Relaxed structures from a DFT study of N on O's site in amorphous In-Ga-Zn oxide (In:Ga:Zn = 2:1:1)

They can include metastable forms and reference structures, such as a clean host or a free molecule. Learned potentials proposed many of the starting structures, and made any amorphous part.

A periodic cell (Ga18In36NO98Zn18, charge +1), relaxed in r2SCAN:
171
Lattice="13.0742 0 0 0 13.0742 0 0 0 13.0742" pbc="T T T"
Zn 1.44 4.981 0.044
O 0.94 3.057 0.203
In 3.287 9.455 0.155
N 8.63 6.183 0.263
O 10.084 6.737 0.266
O 2.964 0.388 0.548
In 6.189 1.788 0.506
O 9.353 9.914 0.464
Zn 7.851 4.408 0.623
O 8.159 2.459 0.744
O 0.172 6.418 0.683
O 11.001 1.87 0.765
Zn 2.756 2.437 0.793
Ga 10.485 8.557 0.777
O 5.993 7.371 0.861
O 3.024 7.542 0.947
O 12.681 12.185 0.875
Zn 1.555 12.188 0.989
O 2.866 4.541 1.328
In 4.42 5.976 1.295
O 6.855 11.085 1.545
In 12.55 2.932 1.749
O 6.187 4.631 1.717
O 10.177 12.509 1.719
Zn 7.793 6.821 1.919
O 3.982 10.363 1.926
O 11.295 4.613 2.004
Ga 11.895 6.309 1.973
Zn 1.46 7.269 1.996
In 5.794 9.24 1.987
Zn 8.752 11.15 1.953
In 9.35 1.315 2.124
O 5.428 1.293 2.315
O 11.145 7.984 2.421
In 3.683 0.184 2.719
O 2.459 1.921 2.758
O 7.509 8.455 2.823
O 1.416 8.944 2.934
O 2.02 12.029 2.865
In 11.873 12.399 2.892
O 12.62 1.296 3.25
In 2.848 3.923 3.34
O 8.379 5.473 3.327
O 8.063 0.246 3.396
O 0.694 3.785 3.383
Zn 9.993 4.422 3.429
Ga 3.085 9.599 3.39
Ga 6.177 4.777 3.55
O 4.271 5.425 3.518
O 0.057 6.564 3.469
O 9.86 2.537 3.677
O 4.521 8.438 3.662
O 9.285 10.592 3.736
In 12.603 8.776 3.828
O 12.792 10.98 4.012
In 6.463 1.291 4.169
Ga 1.133 1.889 4.325
Ga 8.153 9.286 4.283
O 4.675 0.155 4.648
Ga 12.998 4.998 4.579
O 6.363 3.31 4.654
Ga 1.444 11.713 4.671
O 6.359 6.123 4.87
O 3.001 10.632 4.929
O 11.207 4.82 4.973
Ga 8.179 6.232 5.005
O 10.814 12.765 4.994
In 11.141 1.754 5.069
In 4.417 6.963 5.142
In 8.74 12.125 5.081
O 2.732 2.881 5.191
O 1.746 0.385 5.283
O 8.839 7.895 5.26
O 6.953 10.29 5.35
Zn 5.626 11.816 5.535
O 12.949 2.532 5.643
O 11.734 9.021 5.64
O 2.548 7.862 5.886
O 7.114 0.138 5.965
Zn 3.567 1.206 5.953
O 1.05 5.156 6.013
In 11.699 11.115 6.121
O 8.386 5.037 6.385
O 0.68 11.22 6.402
Zn 2.81 4.304 6.487
O 4.392 5.357 6.619
O 9.547 10.709 6.62
In 6.273 4.057 6.657
In 3.314 9.608 6.726
O 10.159 2.329 6.838
In 10.367 4.476 6.847
Zn 1.291 6.895 6.819
In 10.079 8.52 6.827
O 5.013 8.166 7.034
O 4.981 2.34 7.109
O 5.062 11.059 7.219
In 6.588 9.519 7.302
Zn 6.498 1.043 7.581
In 0.282 2.937 7.598
O 10.404 6.486 7.586
O 3.231 0.331 7.846
In 1.336 12.503 7.836
O 8.21 8.235 7.998
O 7.629 2.63 8.095
O 2.197 3.576 8.238
Zn 8.383 6.207 8.204
Ga 9.28 1.748 8.339
O 11.818 4.178 8.329
O 11.389 11.873 8.312
O 0.185 1.077 8.374
O 6.581 5.333 8.36
In 4.927 6.529 8.409
O 11.454 8.73 8.406
O 2.769 10.65 8.389
Zn 9.455 11.547 8.384
O 0.442 6.595 8.451
Ga 4.274 11.997 8.674
O 8.508 0.093 8.759
Ga 11.764 6.95 8.768
In 3.779 2.19 8.92
O 5.547 0.301 9.177
O 3.144 6.258 9.339
O 6.568 9.864 9.4
O 8.981 4.933 9.593
In 1.403 5.132 9.575
In 12.025 10.237 9.619
Ga 8.182 8.995 9.747
O 0.627 11.738 9.68
In 12.064 0.181 9.833
O 10.535 1.928 9.756
In 7.205 3.8 9.842
O 9.532 10.234 9.887
O 5.046 3.519 9.968
Ga 11.479 3.586 10.068
O 0.235 3.612 10.385
O 5.364 7.381 10.429
In 2.064 10.387 10.418
In 7.179 0.12 10.471
O 3.895 11.609 10.517
O 11.571 6.542 10.565
O 0.416 9.079 10.603
O 2.698 1.614 10.66
Zn 5.181 9.419 10.678
O 8.341 7.622 10.926
O 7.653 2.059 11.07
Ga 3.431 6.9 11.058
O 3.255 8.757 11.193
In 9.694 5.928 11.299
O 11.611 11.393 11.363
Zn 0.995 2.178 11.46
O 1.617 6.122 11.491
O 7.588 11.463 11.538
O 12.585 0.979 11.645
O 10.558 3.979 11.63
In 3.779 0.25 11.732
Ga 4.943 4.06 11.707
In 13.032 7.44 11.809
In 9.602 11.108 11.845
O 6.764 4.672 11.874
In 9.555 2.196 11.984
In 6.692 6.852 11.996
O 9.84 0.143 12.128
O 4.236 5.663 12.212
O 5.789 0.059 12.409
O 5.309 9.908 12.579
Zn 12.872 10.56 12.63
O 1.765 10.776 12.647
O 4.496 2.645 12.775
O 12.025 8.877 12.941
Ga 6.357 11.38 12.902
Ga 11.526 0.234 12.984

A periodic cell (Ga18In36NO98Zn18, charge +1), relaxed in HSE06:
171
Lattice="13.0742 0 0 0 13.0742 0 0 0 13.0742" pbc="T T T"
Zn 1.448 4.999 0.047
In 3.309 9.443 0.131
O 0.94 3.072 0.215
O 10.004 6.75 0.229
N 8.599 6.196 0.257
O 9.386 9.937 0.443
O 2.959 0.391 0.547
In 6.177 1.737 0.524
Zn 7.823 4.397 0.603
O 8.136 2.438 0.737
O 0.183 6.445 0.68
Ga 10.48 8.548 0.742
O 11.012 1.881 0.766
Zn 2.759 2.449 0.8
O 5.961 7.398 0.832
O 3.03 7.548 0.931
O 12.684 12.19 0.869
Zn 1.574 12.159 0.988
In 4.415 5.987 1.286
O 2.853 4.576 1.359
O 6.859 11.064 1.514
In 12.55 2.943 1.757
O 6.209 4.728 1.758
O 10.176 12.527 1.759
Zn 7.75 6.78 1.946
O 3.988 10.312 1.913
Zn 8.762 11.136 1.939
O 11.321 4.637 1.995
Ga 11.929 6.325 1.982
Zn 1.464 7.304 1.978
In 5.795 9.232 1.994
In 9.357 1.329 2.123
O 5.427 1.275 2.333
O 11.168 8 2.381
In 3.663 0.22 2.751
O 2.467 1.95 2.754
O 7.489 8.443 2.833
O 2.058 12.012 2.858
In 11.888 12.428 2.883
O 1.413 8.944 2.958
O 12.642 1.304 3.241
In 2.821 3.946 3.349
O 8.425 5.488 3.35
O 8.073 0.306 3.419
O 0.681 3.789 3.399
Zn 10.026 4.437 3.432
Ga 3.089 9.595 3.394
O 4.253 5.424 3.543
O 0.047 6.584 3.481
O 9.93 2.544 3.644
Ga 6.125 4.782 3.585
O 4.516 8.435 3.684
O 9.221 10.601 3.744
In 12.593 8.8 3.813
O 12.793 11 3.988
In 6.453 1.293 4.184
Ga 1.134 1.901 4.329
Ga 8.118 9.279 4.298
Ga 13.003 5.022 4.582
O 4.685 0.155 4.66
O 6.353 3.31 4.672
Ga 1.446 11.718 4.662
O 6.359 6.135 4.869
O 2.981 10.617 4.938
O 11.226 4.812 4.991
Ga 8.18 6.231 5.011
O 10.815 12.78 4.994
In 11.145 1.761 5.076
In 8.753 12.147 5.066
O 1.779 0.39 5.232
O 2.73 2.888 5.183
In 4.418 6.967 5.16
O 8.836 7.898 5.265
O 6.925 10.252 5.383
O 11.726 9.048 5.618
Zn 5.639 11.81 5.558
O 12.955 2.495 5.67
O 2.575 7.867 5.921
O 7.12 0.126 5.961
Zn 3.558 1.207 5.956
O 1.082 5.185 5.98
In 11.691 11.132 6.111
O 8.388 5.046 6.396
O 0.652 11.28 6.386
Zn 2.807 4.299 6.492
O 4.398 5.353 6.622
O 9.562 10.726 6.605
In 6.264 4.048 6.673
In 3.331 9.611 6.73
O 10.143 2.34 6.827
In 10.369 4.482 6.845
Zn 1.291 6.901 6.817
In 10.086 8.525 6.812
O 4.972 2.343 7.128
O 5.012 8.151 7.071
O 5.051 11.045 7.236
In 6.577 9.498 7.32
Zn 6.5 1.044 7.58
In 0.272 2.899 7.62
O 10.415 6.487 7.58
O 3.215 0.335 7.859
In 1.338 12.478 7.862
O 8.223 8.237 7.988
O 7.629 2.628 8.098
O 2.175 3.568 8.237
Zn 8.375 6.202 8.197
Ga 9.282 1.749 8.335
O 11.81 4.145 8.32
O 11.401 11.866 8.321
O 0.202 1.055 8.402
O 6.566 5.316 8.36
In 4.92 6.508 8.417
O 0.432 6.581 8.444
O 11.447 8.734 8.397
O 2.754 10.643 8.379
Zn 9.469 11.547 8.38
Ga 4.258 12.002 8.676
O 8.515 0.096 8.751
Ga 11.762 6.959 8.765
In 3.768 2.196 8.927
O 5.556 0.276 9.163
O 3.153 6.218 9.352
O 6.577 9.828 9.404
O 8.956 4.941 9.6
In 1.392 5.133 9.569
In 12.036 10.229 9.608
O 10.547 1.909 9.742
Ga 8.202 8.982 9.736
O 0.631 11.715 9.686
In 12.073 0.159 9.841
In 7.201 3.794 9.843
O 9.523 10.238 9.888
O 5.059 3.481 9.988
Ga 11.479 3.562 10.061
In 7.177 0.13 10.447
O 0.229 3.618 10.377
In 2.066 10.367 10.413
O 5.372 7.327 10.459
O 3.836 11.644 10.504
O 11.566 6.548 10.559
O 0.421 9.065 10.575
O 2.727 1.65 10.687
Zn 5.198 9.35 10.673
O 8.354 7.611 10.91
O 7.682 2.05 11.041
Ga 3.432 6.874 11.064
O 3.262 8.736 11.172
In 9.7 5.92 11.283
O 11.612 11.382 11.337
Zn 0.995 2.196 11.464
O 1.597 6.125 11.475
O 7.607 11.513 11.541
O 12.606 0.969 11.635
O 10.535 3.962 11.604
In 3.757 0.243 11.74
Ga 4.944 4.046 11.715
In 13.032 7.442 11.788
In 9.611 11.125 11.828
O 6.75 4.669 11.875
In 9.553 2.18 11.978
In 6.734 6.845 12.012
O 9.877 0.146 12.143
O 4.182 5.618 12.222
O 5.769 0.057 12.399
O 5.295 9.935 12.535
Zn 12.862 10.56 12.623
O 1.764 10.738 12.649
O 4.523 2.667 12.831
O 12.01 8.867 12.897
Ga 6.357 11.379 12.88
Ga 11.555 0.26 12.986

A periodic cell (Ga18In36NO98Zn18, net moment 1 μB), relaxed in r2SCAN:
171
Lattice="13.0742 0 0 0 13.0742 0 0 0 13.0742" pbc="T T T"
Zn 1.469 5.001 0.05
O 0.91 3.075 0.127
Zn 12.932 10.414 0.051
In 3.357 9.374 0.192
N 8.609 5.959 0.265
O 9.31 9.845 0.515
O 3.011 0.435 0.564
In 6.13 1.852 0.59
Zn 7.707 4.34 0.61
O 11.013 1.763 0.674
O 8.149 2.391 0.71
O 0.162 6.427 0.657
Zn 2.706 2.44 0.779
O 5.889 7.365 0.766
Ga 10.645 8.665 0.805
O 2.969 7.461 0.92
Zn 1.675 12.192 1.023
O 12.818 12.353 0.972
O 2.882 4.48 1.292
In 4.417 5.931 1.275
O 12.224 9.348 1.52
O 6.862 11.03 1.551
O 10.175 12.451 1.624
In 12.54 2.878 1.683
O 6.069 4.405 1.698
O 11.244 4.521 1.854
Ga 11.827 6.228 1.875
Zn 8.481 6.917 1.933
O 4.078 10.277 1.926
Zn 1.393 7.382 1.976
In 5.878 9.139 1.987
Zn 8.755 11.094 1.97
In 9.346 1.261 2.07
O 10.42 7.388 2.141
O 5.43 1.308 2.389
O 2.408 1.957 2.748
In 3.681 0.264 2.803
O 7.562 8.334 2.847
O 2.164 11.955 2.893
In 11.871 12.432 2.863
O 1.577 8.901 3.12
O 12.613 1.34 3.267
O 0.659 3.87 3.289
In 2.821 3.983 3.334
Zn 9.976 4.367 3.328
O 8.34 5.399 3.328
O 12.934 6.717 3.343
O 8.083 0.217 3.402
Ga 6.241 4.762 3.506
O 4.293 5.456 3.483
Ga 3.213 9.651 3.465
O 9.875 2.49 3.615
In 12.62 8.994 3.632
O 4.659 8.492 3.742
O 9.285 10.562 3.758
O 12.873 11.118 4.045
In 6.508 1.288 4.217
Ga 1.136 1.943 4.338
Ga 8.132 9.262 4.29
Ga 12.985 5.123 4.45
O 4.711 0.176 4.705
O 6.402 3.308 4.656
Ga 1.525 11.748 4.714
O 11.212 4.827 4.839
O 6.368 6.063 4.894
In 11.18 1.767 5.03
Ga 8.182 6.231 4.993
O 3.106 10.697 5.014
O 10.822 12.77 4.976
In 4.462 6.964 5.14
In 8.754 12.109 5.099
O 1.805 0.433 5.227
O 2.745 2.91 5.154
O 8.806 7.899 5.316
O 6.992 10.309 5.397
O 11.72 9.084 5.497
Zn 5.621 11.817 5.595
O 12.973 2.577 5.675
O 1.225 5.364 5.678
O 2.672 7.936 5.9
O 7.145 0.13 5.999
Zn 3.559 1.218 5.975
In 11.747 11.147 6.112
Zn 2.772 4.347 6.429
O 8.411 5.039 6.374
O 0.71 11.261 6.442
In 6.292 4.073 6.647
O 4.4 5.348 6.625
In 10.389 4.479 6.706
Zn 1.34 6.978 6.703
O 9.614 10.745 6.664
O 10.143 2.325 6.77
In 10.14 8.572 6.814
In 3.398 9.637 6.804
O 4.99 2.316 7.087
O 5.092 8.168 7.072
O 5.093 11.067 7.306
O 10.44 6.519 7.442
In 6.65 9.521 7.351
Zn 6.518 1.048 7.614
In 0.217 2.845 7.702
O 3.209 0.303 7.888
In 1.349 12.372 8.022
O 7.629 2.681 8.072
O 2.166 3.574 8.141
O 8.297 8.275 8.066
O 11.814 4.243 8.171
Zn 8.475 6.228 8.218
O 0.152 0.957 8.342
Ga 9.284 1.815 8.316
O 6.647 5.372 8.349
O 0.495 6.612 8.307
In 4.944 6.51 8.4
Zn 9.439 11.559 8.444
O 11.485 8.72 8.485
O 2.773 10.615 8.496
O 11.352 11.849 8.487
Ga 11.803 6.898 8.633
O 8.521 0.144 8.752
Ga 4.278 12.015 8.758
In 3.77 2.217 8.87
O 5.571 0.312 9.225
O 3.137 6.241 9.304
O 6.607 9.894 9.444
In 1.392 5.13 9.481
O 10.552 2.125 9.681
O 9.073 5.041 9.687
In 11.903 0.319 9.799
In 7.281 3.868 9.838
Ga 8.203 9.002 9.825
O 0.539 11.633 9.815
O 5.071 3.536 9.881
In 11.937 10.206 9.863
Ga 11.399 3.984 10.011
O 9.555 10.253 9.986
O 0.186 3.56 10.159
O 11.688 6.079 10.298
O 5.306 7.388 10.385
In 7.226 0.185 10.509
O 2.695 1.708 10.62
In 2 10.377 10.582
O 3.807 11.7 10.583
Zn 5.174 9.406 10.658
O 0.313 9.026 10.893
O 7.77 2.119 11.012
Ga 3.376 6.887 11.025
O 8.237 7.629 11.007
O 3.236 8.745 11.197
Zn 0.949 2.237 11.371
O 1.583 6.049 11.432
In 9.757 6.084 11.49
O 12.721 0.859 11.578
Ga 4.893 4.037 11.618
O 7.61 11.551 11.612
In 3.817 0.39 11.732
O 10.617 4.046 11.701
In 12.898 7.226 11.73
O 10.062 0.136 11.773
O 6.694 4.67 11.814
O 11.645 11.073 11.843
In 9.672 2.226 11.937
In 6.573 6.819 11.965
In 9.58 11.106 11.967
O 4.19 5.636 12.163
O 10.969 7.671 12.363
O 5.809 0.113 12.455
O 5.308 9.945 12.519
O 4.475 2.61 12.689
O 1.785 10.682 12.794
Ga 11.631 0.121 12.88
Ga 6.324 11.411 12.931

A periodic cell (Ga18In36NO98Zn18, net moment 1 μB), relaxed in HSE06:
171
Lattice="13.0742 0 0 0 13.0742 0 0 0 13.0742" pbc="T T T"
Zn 1.472 5.01 0.049
O 0.915 3.084 0.145
Zn 12.924 10.438 0.058
In 3.374 9.368 0.169
N 8.624 5.932 0.275
O 9.356 9.877 0.497
O 3.002 0.436 0.554
In 6.121 1.772 0.586
Zn 7.662 4.326 0.609
O 0.165 6.445 0.645
O 11.013 1.797 0.683
O 8.115 2.365 0.709
O 5.881 7.381 0.745
Zn 2.723 2.453 0.781
Ga 10.657 8.664 0.782
O 2.983 7.471 0.912
Zn 1.69 12.175 1.015
O 12.814 12.354 0.968
O 2.875 4.515 1.311
In 4.418 5.943 1.276
O 12.239 9.328 1.51
O 6.87 11.005 1.521
In 12.548 2.897 1.694
O 6.061 4.474 1.731
O 10.177 12.489 1.664
O 11.273 4.537 1.872
Ga 11.835 6.246 1.862
Zn 1.396 7.403 1.949
O 4.086 10.231 1.913
Zn 8.494 6.906 1.957
In 5.882 9.128 1.995
Zn 8.77 11.089 1.956
In 9.338 1.284 2.076
O 10.429 7.399 2.12
O 5.423 1.288 2.395
O 2.427 1.984 2.74
In 3.66 0.289 2.838
O 7.562 8.344 2.855
O 2.194 11.942 2.88
In 11.88 12.469 2.862
O 1.578 8.889 3.13
O 12.626 1.356 3.255
O 0.664 3.863 3.315
In 2.817 3.999 3.337
Zn 10 4.382 3.346
O 12.928 6.721 3.337
O 8.081 0.267 3.418
O 8.363 5.408 3.358
Ga 6.216 4.779 3.534
O 4.275 5.468 3.504
Ga 3.214 9.644 3.46
O 9.912 2.498 3.602
In 12.628 8.998 3.61
O 4.661 8.499 3.763
O 9.24 10.585 3.766
O 12.872 11.128 4.014
In 6.495 1.299 4.22
Ga 1.139 1.963 4.335
Ga 8.119 9.266 4.306
Ga 12.988 5.143 4.443
O 4.724 0.179 4.716
O 6.391 3.315 4.672
Ga 1.523 11.754 4.698
O 11.235 4.808 4.866
O 6.367 6.08 4.899
In 11.178 1.78 5.036
Ga 8.18 6.236 5.01
O 3.069 10.676 5.013
O 10.823 12.79 4.96
O 2.743 2.92 5.146
In 4.456 6.968 5.146
In 8.764 12.137 5.086
O 1.844 0.439 5.158
O 8.812 7.905 5.318
O 6.992 10.289 5.435
O 11.714 9.089 5.46
Zn 5.649 11.823 5.617
O 12.978 2.519 5.699
O 1.223 5.372 5.671
O 2.686 7.931 5.929
O 7.155 0.132 5.993
Zn 3.556 1.222 5.978
In 11.738 11.143 6.047
Zn 2.762 4.345 6.433
O 8.414 5.051 6.391
O 0.666 11.341 6.423
O 4.396 5.348 6.62
O 9.657 10.764 6.648
In 6.275 4.069 6.658
In 10.391 4.487 6.717
Zn 1.329 6.977 6.697
O 10.136 2.337 6.768
In 10.148 8.572 6.805
In 3.405 9.638 6.797
O 4.981 2.322 7.107
O 5.085 8.161 7.093
O 5.08 11.056 7.307
O 10.45 6.521 7.44
In 6.635 9.502 7.365
Zn 6.521 1.057 7.614
In 0.209 2.826 7.712
O 3.186 0.31 7.896
In 1.331 12.364 8.041
O 7.634 2.68 8.083
O 2.148 3.566 8.143
O 8.297 8.271 8.062
O 11.806 4.211 8.18
Zn 8.456 6.221 8.213
Ga 9.289 1.814 8.319
O 6.617 5.351 8.344
O 0.484 6.596 8.302
O 0.175 0.965 8.403
In 4.928 6.498 8.394
Zn 9.459 11.559 8.444
O 11.482 8.722 8.466
O 2.754 10.609 8.469
Ga 11.8 6.905 8.637
O 11.354 11.864 8.553
O 8.525 0.146 8.747
Ga 4.255 12.017 8.744
In 3.759 2.22 8.88
O 5.574 0.285 9.205
O 3.14 6.206 9.31
O 6.609 9.873 9.441
In 1.382 5.132 9.474
O 10.556 2.112 9.685
O 9.025 5.064 9.705
In 11.907 0.319 9.833
In 7.269 3.862 9.841
Ga 8.202 8.984 9.824
In 11.956 10.196 9.845
O 0.556 11.61 9.819
O 5.078 3.499 9.909
Ga 11.415 3.978 10.022
O 9.534 10.241 9.977
O 0.193 3.577 10.179
O 11.672 6.074 10.293
O 5.298 7.363 10.376
In 7.215 0.186 10.48
O 2.726 1.725 10.645
Zn 5.17 9.374 10.64
In 1.996 10.344 10.566
O 3.767 11.703 10.557
O 0.332 8.972 10.81
O 7.779 2.103 10.999
Ga 3.368 6.868 11.023
O 8.22 7.633 11.03
O 3.236 8.727 11.185
Zn 0.961 2.246 11.378
O 1.573 6.046 11.421
In 9.741 6.075 11.493
O 12.752 0.851 11.592
Ga 4.898 4.026 11.635
O 7.645 11.605 11.624
In 3.785 0.352 11.732
O 10.589 4.032 11.682
In 12.893 7.223 11.711
O 10.114 0.137 11.797
O 6.687 4.675 11.813
O 11.649 10.995 11.807
In 9.664 2.214 11.921
In 9.606 11.112 11.935
In 6.555 6.811 11.955
O 4.183 5.624 12.164
O 5.776 0.086 12.433
O 10.974 7.645 12.358
O 5.297 9.961 12.48
O 4.5 2.626 12.738
O 1.785 10.654 12.785
Ga 11.652 0.185 12.912
Ga 6.336 11.395 12.907

A periodic cell (Ga18In36NO98Zn18, charge -1), relaxed in r2SCAN:
171
Lattice="13.0742 0 0 0 13.0742 0 0 0 13.0742" pbc="T T T"
Zn 1.503 5.041 0.042
O 0.905 3.109 0.122
N 8.431 6.128 0.125
Zn 12.937 10.427 0.085
In 3.397 9.297 0.185
O 9.306 9.859 0.517
O 2.987 0.435 0.571
In 6.152 1.917 0.559
Zn 7.71 4.426 0.572
O 11.036 1.777 0.704
O 8.174 2.449 0.715
O 0.133 6.425 0.656
O 5.663 7.5 0.653
Zn 2.685 2.455 0.789
Ga 10.649 8.69 0.83
O 2.868 7.406 0.885
Zn 1.709 12.134 1.027
O 12.836 12.353 0.987
In 4.392 5.93 1.237
O 2.864 4.471 1.327
O 12.213 9.39 1.558
O 6.841 11.037 1.564
O 10.172 12.469 1.635
In 12.557 2.907 1.697
O 6.049 4.438 1.673
O 11.239 4.523 1.899
Ga 11.822 6.227 1.891
Zn 8.528 6.896 1.882
O 4.055 10.245 1.92
Zn 1.371 7.364 2.024
In 5.868 9.134 2.009
Zn 8.739 11.115 1.966
In 9.35 1.288 2.08
O 10.443 7.411 2.162
O 5.447 1.311 2.348
In 3.683 0.286 2.774
O 2.408 1.972 2.762
O 7.567 8.317 2.808
O 2.185 11.949 2.905
In 11.87 12.445 2.876
O 1.573 8.893 3.158
O 12.616 1.351 3.279
O 0.649 3.867 3.32
O 8.338 5.397 3.278
O 8.082 0.225 3.39
In 2.813 4.006 3.364
Zn 9.972 4.373 3.378
O 12.936 6.709 3.36
Ga 6.219 4.783 3.485
O 4.274 5.485 3.487
Ga 3.206 9.661 3.48
O 9.872 2.493 3.646
In 12.613 9.001 3.644
O 9.279 10.557 3.745
O 4.662 8.523 3.791
O 12.88 11.129 4.057
In 6.503 1.299 4.193
Ga 8.128 9.242 4.26
Ga 1.135 1.955 4.356
Ga 12.976 5.118 4.486
O 6.344 3.316 4.624
O 4.712 0.175 4.675
Ga 1.532 11.756 4.725
O 6.369 6.113 4.837
O 11.206 4.847 4.899
Ga 8.182 6.217 4.958
O 3.104 10.7 5.037
O 10.826 12.779 4.965
In 11.187 1.778 5.055
In 8.755 12.107 5.084
O 1.807 0.44 5.232
O 2.751 2.917 5.17
In 4.47 6.965 5.163
O 8.853 7.873 5.248
O 6.992 10.3 5.372
O 11.731 9.083 5.511
O 1.282 5.38 5.643
Zn 5.616 11.809 5.566
O 12.98 2.584 5.704
O 2.681 7.928 5.922
O 7.138 0.125 5.976
Zn 3.571 1.22 5.957
In 11.754 11.157 6.117
O 8.368 4.904 6.212
Zn 2.812 4.357 6.443
O 0.714 11.269 6.455
In 6.356 4.058 6.648
O 9.638 10.773 6.641
In 10.296 4.486 6.749
O 4.471 5.327 6.657
Zn 1.335 6.975 6.706
O 10.148 2.303 6.798
In 10.123 8.569 6.785
In 3.402 9.628 6.823
O 4.999 2.305 7.065
O 5.09 8.153 7.127
In 6.625 9.544 7.347
O 5.095 11.079 7.298
O 10.308 6.523 7.54
Zn 6.507 1.028 7.598
In 0.173 2.869 7.749
O 3.208 0.31 7.876
O 8.303 8.403 7.972
In 1.348 12.382 8.036
O 7.622 2.649 8.07
O 2.146 3.599 8.131
O 11.77 4.281 8.15
Ga 9.284 1.79 8.335
O 0.448 6.592 8.277
O 0.151 0.966 8.358
O 6.771 5.396 8.384
Zn 9.468 11.561 8.429
In 5.01 6.467 8.451
O 11.468 8.721 8.462
O 2.786 10.62 8.504
O 11.376 11.85 8.491
Zn 8.528 6.344 8.598
Ga 11.763 6.898 8.647
O 8.521 0.119 8.752
In 3.737 2.23 8.832
Ga 4.265 12.023 8.767
O 5.585 0.286 9.206
O 3.155 6.252 9.293
In 1.378 5.151 9.48
O 6.608 9.867 9.476
O 10.556 2.102 9.694
O 9.23 4.804 9.707
In 11.923 0.31 9.834
O 5.052 3.54 9.805
In 7.296 3.815 9.85
Ga 8.252 9.029 9.766
In 11.968 10.191 9.847
O 0.552 11.637 9.827
Ga 11.269 4.017 9.978
O 9.569 10.283 9.998
O 0.126 3.58 10.101
O 11.665 6.106 10.323
In 7.216 0.15 10.503
O 5.369 7.286 10.491
O 2.684 1.78 10.61
O 8.333 7.388 10.555
In 2.025 10.38 10.6
O 3.73 11.794 10.578
Zn 5.233 9.301 10.703
O 0.37 8.986 10.783
O 7.801 2.063 11.012
Ga 3.401 6.854 11.035
O 3.277 8.72 11.175
Zn 0.924 2.313 11.347
O 1.555 6.067 11.409
O 12.793 0.852 11.596
Ga 4.843 3.998 11.557
In 9.824 6.049 11.611
In 3.803 0.457 11.74
In 12.905 7.26 11.735
O 7.649 11.575 11.665
O 10.151 0.141 11.777
O 10.699 4.02 11.779
O 6.628 4.551 11.771
O 11.678 11.003 11.83
In 9.684 2.232 11.95
In 6.754 6.758 12.021
In 9.626 11.13 11.984
O 4.043 5.516 12.163
O 5.813 0.147 12.444
O 10.987 7.746 12.363
O 5.262 10.047 12.477
O 4.446 2.581 12.668
O 1.79 10.614 12.814
Ga 11.689 0.178 12.91
Ga 6.315 11.45 12.946
